Relaxed structures: Pmmn Cu3Al(021) on Cmcm ScGe2(010)

2 cells of Cu3Al(021) on 6 of ScGe2(010), with [100] along [201]; the film is strained by +4.8% and −3.1% in the plane and +0.2% along its normal. The learned potential PET-MAD placed the film on the substrate, for up to three pairs of terminations. DFT then relaxed up to 6 Å on each side of the interface, with the rest of the substrate held and the rest of the film rigid, and the same atoms of each slab alone.

The interface (24 Al, 72 Cu, 48 Ge and 24 Sc atoms), relaxed in r2SCAN+rVV10:
168
Lattice="3.7774 7.7362 0 -7.5549 7.7362 0 0 0 40.32" pbc="T T F"
Sc -0.95 3.869 7.129
Sc -4.727 7.737 7.129
Sc -0.95 7.737 7.129
Sc 2.828 7.737 7.129
Sc -4.727 11.605 7.129
Sc -0.95 11.605 7.129
Ge 0.939 1.934 7.347
Ge -2.838 5.802 7.347
Ge 0.939 5.802 7.347
Ge -2.838 9.67 7.347
Ge 0.939 9.67 7.347
Ge -2.838 13.538 7.347
Ge -0.946 1.931 9.181
Ge -4.723 5.799 9.181
Ge -0.946 5.799 9.181
Ge 2.831 5.799 9.181
Ge -4.724 9.667 9.181
Ge -0.946 9.667 9.181
Sc -2.835 3.862 9.914
Sc 0.942 3.863 9.914
Sc -6.613 7.731 9.914
Sc -2.835 7.731 9.914
Sc 0.942 7.731 9.914
Sc -2.835 11.599 9.914
Ge 0.944 1.934 12.066
Ge -0.944 3.868 12.106
Ge -2.833 5.802 12.066
Ge 0.944 5.802 12.066
Ge -4.722 7.736 12.106
Ge -0.944 7.736 12.106
Ge 2.833 7.736 12.106
Ge -2.833 9.67 12.066
Ge 0.944 9.67 12.066
Ge -4.722 11.604 12.106
Ge -0.944 11.604 12.106
Ge -2.833 13.538 12.066
Sc -0.944 1.934 14.291
Sc -4.722 5.802 14.291
Sc -0.944 5.802 14.291
Sc 2.833 5.802 14.291
Sc -4.722 9.67 14.291
Sc -0.944 9.67 14.291
Ge -2.833 3.868 14.981
Ge 0.944 3.868 14.981
Ge -6.611 7.736 14.981
Ge -2.833 7.736 14.981
Ge 0.944 7.736 14.981
Ge -2.833 11.604 14.981
Ge -4.715 7.726 16.635
Ge -4.726 11.568 16.647
Ge -0.953 11.634 16.643
Ge -0.929 3.861 16.672
Ge 2.807 7.738 16.65
Ge -0.926 7.752 16.654
Sc 0.917 1.892 17.389
Sc -2.764 5.812 17.376
Sc 0.936 5.773 17.436
Sc -2.793 9.66 17.45
Sc 0.964 9.707 17.384
Sc -2.919 13.555 17.385
Ge -4.749 5.811 19.236
Ge 0.873 7.778 19.444
Ge -4.671 9.534 19.439
Ge 1.184 3.788 19.546
Ge -2.967 3.866 19.544
Ge 2.788 5.856 19.631
Ge -6.555 7.796 19.606
Ge -0.91 9.735 19.573
Ge -2.853 7.551 19.677
Ge -0.967 1.935 19.791
Ge -2.824 11.697 19.784
Ge -0.909 5.714 19.895
Cu 1.996 7.409 21.524
Cu -0.408 8.287 21.5
Al -2.767 9.407 21.543
Cu 0.006 3.549 21.584
Cu -5.145 10.409 21.61
Cu -3.235 14.174 21.598
Cu -2.271 4.508 21.707
Al -4.622 5.41 21.662
Cu -4.93 7.931 22.108
Al 0.329 1.123 22.227
Cu -1.979 2.057 22.225
Al 2.156 5.037 22.246
Cu -2.573 6.977 22.173
Cu -0.549 10.696 22.155
Cu -0.247 5.952 22.292
Cu -2.965 11.78 22.253
Cu 1.251 3.06 23.742
Cu -5.842 5.989 23.734
Cu 3.136 6.943 23.737
Al 0.775 7.888 23.693
Cu -1.573 8.857 23.692
Cu -3.933 9.846 23.703
Al -1.098 4.006 23.809
Cu -3.455 5.003 23.786
Al -3.724 7.428 24.409
Cu -6.056 8.401 24.445
Cu 0.561 10.294 24.428
Al -1.781 11.284 24.434
Cu -4.186 12.256 24.438
Cu -0.858 1.576 24.478
Cu 1.003 5.49 24.463
Cu -1.385 6.467 24.458
Cu 0.098 3.533 25.95
Cu -2.302 4.496 25.945
Cu -4.646 5.487 25.917
Cu 1.951 7.399 25.935
Cu -0.394 8.382 25.907
Cu -2.738 9.338 25.902
Al -5.099 10.313 25.928
Al -3.234 14.191 25.928
Cu 0.296 1.125 26.661
Cu 2.185 4.993 26.661
Al -0.173 5.953 26.67
Cu -2.538 6.926 26.667
Cu -4.891 7.903 26.673
Al 1.716 9.821 26.67
Cu -0.65 10.794 26.667
Cu -3.002 11.771 26.673
Cu 1.274 3.042 28.131
Cu -1.078 4.017 28.135
Al -3.444 4.993 28.133
Cu -5.802 5.952 28.14
Cu 3.163 6.91 28.131
Cu 0.811 7.885 28.135
Al -1.555 8.861 28.133
Cu -3.913 9.82 28.14
Cu -0.863 1.602 28.855
Cu 1.026 5.47 28.855
Cu -1.333 6.441 28.869
Cu -3.694 7.405 28.869
Al -6.049 8.368 28.86
Cu 0.556 10.309 28.869
Cu -1.805 11.273 28.869
Al -4.16 12.237 28.86
Al 0.081 3.543 30.342
Cu -2.277 4.504 30.328
Al 1.969 7.411 30.342
Cu -0.389 8.373 30.328
Cu -5.096 10.303 30.348
Cu -3.208 14.171 30.348
Cu -4.657 5.475 30.351
Cu -2.768 9.343 30.351
Cu 0.322 1.124 31.03
Cu -2.033 2.088 31.023
Cu 2.211 4.992 31.03
Cu -0.144 5.957 31.023
Cu -4.885 7.889 31.025
Cu -2.996 11.757 31.025
Al -2.512 6.918 31.062
Al -0.624 10.787 31.062
Cu 1.26 3.067 32.582
Cu -1.101 4.033 32.582
Cu -3.458 4.98 32.561
Cu 3.149 6.936 32.582
Cu 0.787 7.902 32.582
Cu -1.569 8.848 32.561
Al -3.945 9.818 32.679
Al -2.057 13.686 32.679
Cu -6.061 8.381 33.146
Cu -4.173 12.249 33.146
Al -0.852 1.618 33.222
Al 1.037 5.486 33.222
Cu -1.326 6.443 33.167
Cu -3.698 7.381 33.174
Cu 0.563 10.311 33.167
Cu -1.809 11.249 33.174

The strained slab of Pmmn Cu3Al(021) alone (24 Al and 72 Cu atoms), relaxed in r2SCAN+rVV10:
96
Lattice="3.7774 7.7362 0 -7.5549 7.7362 0 0 0 25.6" pbc="T T F"
Cu 0.066 3.569 7.012
Cu -2.292 4.504 7.031
Al -4.647 5.462 6.991
Cu 1.955 7.438 7.011
Cu -0.404 8.371 7.03
Al -2.758 9.331 6.991
Cu -5.12 10.309 7.041
Cu -3.231 14.176 7.041
Al 0.321 1.137 7.495
Al 2.209 5.005 7.494
Cu -2.052 2.101 7.626
Cu -0.164 5.968 7.626
Cu -2.511 6.911 7.609
Cu -4.889 7.889 7.595
Cu -0.622 10.778 7.609
Cu -3.001 11.758 7.595
Cu 1.266 3.07 9.147
Al -1.107 4.037 9.12
Cu 3.154 6.937 9.147
Al 0.782 7.905 9.119
Cu -3.472 4.995 9.178
Cu -1.583 8.863 9.178
Cu -3.948 9.841 9.151
Cu -2.059 13.709 9.151
Cu -0.851 1.606 9.838
Cu 1.038 5.475 9.838
Al -3.706 7.422 9.827
Cu -6.081 8.396 9.832
Al -1.817 11.29 9.826
Cu -4.192 12.264 9.832
Cu -1.343 6.455 9.854
Cu 0.546 10.323 9.854
Cu 0.072 3.549 11.327
Cu -2.285 4.522 11.325
Cu -4.643 5.487 11.335
Cu 1.96 7.418 11.327
Cu -0.396 8.39 11.325
Cu -2.754 9.355 11.335
Al -5.123 10.328 11.332
Al -3.235 14.196 11.332
Cu 0.294 1.139 12.059
Cu 2.182 5.007 12.059
Al -0.175 5.966 12.068
Cu -2.541 6.939 12.065
Cu -4.893 7.916 12.07
Al 1.713 9.835 12.068
Cu -0.652 10.808 12.065
Cu -3.004 11.784 12.07
Cu 1.272 3.056 13.528
Cu -1.08 4.03 13.532
Al -3.446 5.006 13.531
Cu -5.804 5.965 13.537
Cu 3.161 6.924 13.528
Cu 0.809 7.898 13.532
Al -1.558 8.874 13.531
Cu -3.915 9.834 13.537
Cu -0.865 1.616 14.252
Cu 1.024 5.484 14.252
Cu -1.336 6.455 14.267
Cu -3.696 7.418 14.266
Al -6.051 8.382 14.257
Cu 0.553 10.323 14.267
Cu -1.807 11.287 14.266
Al -4.163 12.25 14.257
Al 0.078 3.556 15.74
Cu -2.28 4.518 15.725
Cu -4.659 5.488 15.748
Al 1.967 7.424 15.74
Cu -0.391 8.386 15.725
Cu -2.771 9.356 15.748
Cu -5.099 10.316 15.745
Cu -3.21 14.184 15.745
Cu 0.32 1.137 16.427
Cu -2.036 2.102 16.42
Cu 2.208 5.006 16.427
Cu -0.147 5.97 16.42
Cu -4.887 7.903 16.423
Cu -2.998 11.771 16.423
Al -2.515 6.932 16.459
Al -0.626 10.8 16.459
Cu 1.258 3.081 17.98
Cu -1.104 4.047 17.979
Cu -3.46 4.994 17.958
Cu 3.147 6.949 17.98
Cu 0.785 7.915 17.979
Cu -1.572 8.862 17.958
Al -3.948 9.832 18.077
Al -2.059 13.7 18.077
Cu -6.064 8.394 18.544
Cu -4.175 12.263 18.544
Al -0.854 1.632 18.619
Al 1.035 5.5 18.619
Cu -1.328 6.457 18.565
Cu -3.701 7.395 18.572
Cu 0.56 10.325 18.565
Cu -1.812 11.263 18.572

The interface (24 Al, 72 Cu, 48 Ge and 24 Sc atoms), relaxed in r2SCAN+rVV10:
168
Lattice="3.7774 7.7362 0 -7.5549 7.7362 0 0 0 40.32" pbc="T T F"
Ge 0.943 1.933 7.033
Ge -0.939 3.877 7.041
Ge -2.835 5.801 7.033
Ge 0.943 5.801 7.033
Ge -4.716 7.745 7.041
Ge -0.939 7.745 7.041
Ge 2.838 7.745 7.041
Ge -2.835 9.669 7.033
Ge 0.943 9.669 7.033
Ge -4.716 11.613 7.041
Ge -0.939 11.613 7.041
Ge -2.835 13.538 7.033
Sc -0.946 1.933 9.309
Sc -4.723 5.801 9.309
Sc -0.946 5.801 9.309
Sc 2.832 5.801 9.309
Sc -4.723 9.669 9.309
Sc -0.946 9.669 9.309
Ge -2.832 3.868 9.896
Ge 0.945 3.868 9.896
Ge -6.61 7.736 9.896
Ge -2.832 7.736 9.896
Ge 0.945 7.736 9.896
Ge -2.832 11.605 9.896
Ge -0.944 3.868 11.611
Ge -4.722 7.736 11.611
Ge -0.944 7.736 11.611
Ge 2.833 7.736 11.611
Ge -4.722 11.604 11.611
Ge -0.944 11.604 11.611
Sc 0.944 1.934 12.302
Sc -2.833 5.802 12.302
Sc 0.944 5.802 12.302
Sc -2.833 9.67 12.302
Sc 0.944 9.67 12.302
Sc -2.833 13.538 12.302
Ge -0.944 1.934 14.527
Ge -2.833 3.868 14.486
Ge 0.944 3.868 14.486
Ge -4.722 5.802 14.527
Ge -0.944 5.802 14.527
Ge 2.833 5.802 14.527
Ge -6.611 7.736 14.486
Ge -2.833 7.736 14.486
Ge 0.944 7.736 14.486
Ge -4.722 9.67 14.527
Ge -0.944 9.67 14.527
Ge -2.833 11.604 14.486
Sc -0.954 3.893 16.67
Sc -4.718 7.697 16.717
Sc -0.977 7.692 16.688
Sc 2.817 7.709 16.683
Sc -4.708 11.626 16.691
Sc -0.985 11.623 16.712
Ge 0.936 1.942 17.206
Ge 0.897 9.656 17.215
Ge -2.825 9.656 17.297
Ge -2.84 5.776 17.431
Ge 0.933 5.782 17.429
Ge -2.867 13.553 17.428
Ge -0.965 1.948 18.91
Ge -4.708 9.691 18.93
Ge -1.033 9.6 19.116
Ge -0.988 5.738 19.242
Ge -4.769 5.793 19.211
Ge -4.701 13.577 19.26
Sc -2.909 3.736 19.545
Sc 0.927 7.753 19.503
Sc 0.964 3.853 19.585
Sc -6.627 7.893 19.603
Sc -2.907 7.677 19.706
Sc -2.834 11.586 19.699
Cu -3.872 5.269 21.597
Cu 2.703 7.068 21.633
Cu -1.874 9.257 21.577
Al -4.467 9.896 21.551
Cu -1.417 4.402 21.659
Al -2.481 13.815 21.759
Cu 0.371 8.187 21.912
Al -1.294 1.84 21.987
Cu 0.797 3.186 21.991
Cu -4.594 12.314 22.237
Al 0.647 5.711 22.266
Cu -1.774 6.814 22.296
Cu -6.539 8.511 22.345
Cu 0.207 10.638 22.305
Cu -4.146 7.609 22.357
Cu -2.164 11.504 22.415
Al -2.72 4.805 23.792
Cu -3.192 9.577 23.793
Cu -0.402 3.805 23.929
Cu -5.051 5.722 23.893
Cu 1.592 7.633 23.898
Al -0.868 8.674 23.887
Cu -5.496 10.503 23.935
Cu -3.689 14.375 23.852
Cu -0.14 1.386 24.521
Cu 1.775 5.204 24.536
Cu -0.582 6.22 24.523
Cu 1.32 10.056 24.535
Cu -2.957 7.191 24.597
Al -5.329 8.11 24.591
Cu -1.033 11.049 24.588
Al -3.406 11.983 24.578
Cu -3.887 5.237 26.046
Cu -2.017 9.109 26.047
Al 0.827 3.289 26.06
Cu -1.548 4.263 26.064
Al 2.736 7.17 26.059
Cu 0.356 8.127 26.052
Cu -4.338 10.058 26.071
Cu -2.472 13.915 26.057
Cu -1.31 1.847 26.789
Cu 0.579 5.715 26.789
Al -1.779 6.675 26.798
Cu -4.144 7.648 26.795
Cu -6.496 8.625 26.8
Al 0.11 10.543 26.798
Cu -2.256 11.516 26.795
Cu -4.607 12.493 26.8
Cu -0.331 3.764 28.258
Cu -2.683 4.739 28.262
Al -5.05 5.715 28.261
Cu 1.557 7.632 28.258
Cu -0.795 8.607 28.262
Al -3.161 9.583 28.261
Cu -5.519 10.542 28.267
Cu -3.63 14.41 28.267
Al -0.1 1.354 28.987
Al 1.789 5.222 28.987
Cu -0.58 6.192 28.982
Cu -2.939 7.163 28.997
Cu -5.299 8.127 28.997
Cu 1.309 10.061 28.982
Cu -1.05 11.031 28.997
Cu -3.411 11.995 28.997
Cu 0.853 3.289 30.475
Al -1.525 4.265 30.47
Cu -3.883 5.226 30.456
Cu 2.741 7.157 30.475
Al 0.364 8.133 30.47
Cu -1.994 9.095 30.456
Cu -4.374 10.065 30.479
Cu -2.485 13.933 30.479
Cu -1.284 1.846 31.157
Cu 0.605 5.714 31.157
Cu -1.75 6.679 31.15
Al -4.118 7.64 31.189
Cu -6.49 8.611 31.153
Cu 0.138 10.547 31.15
Al -2.229 11.509 31.189
Cu -4.602 12.479 31.153
Cu -0.345 3.789 32.71
Cu -2.707 4.755 32.71
Cu -5.064 5.702 32.689
Cu 1.543 7.657 32.71
Cu -0.818 8.624 32.71
Cu -3.175 9.57 32.689
Al -5.551 10.54 32.807
Al -3.662 14.408 32.807
Cu -0.112 1.367 33.274
Cu 1.777 5.235 33.274
Al -0.569 6.208 33.349
Cu -2.932 7.165 33.295
Cu -5.304 8.103 33.302
Al 1.32 10.076 33.349
Cu -1.043 11.033 33.295
Cu -3.415 11.971 33.302
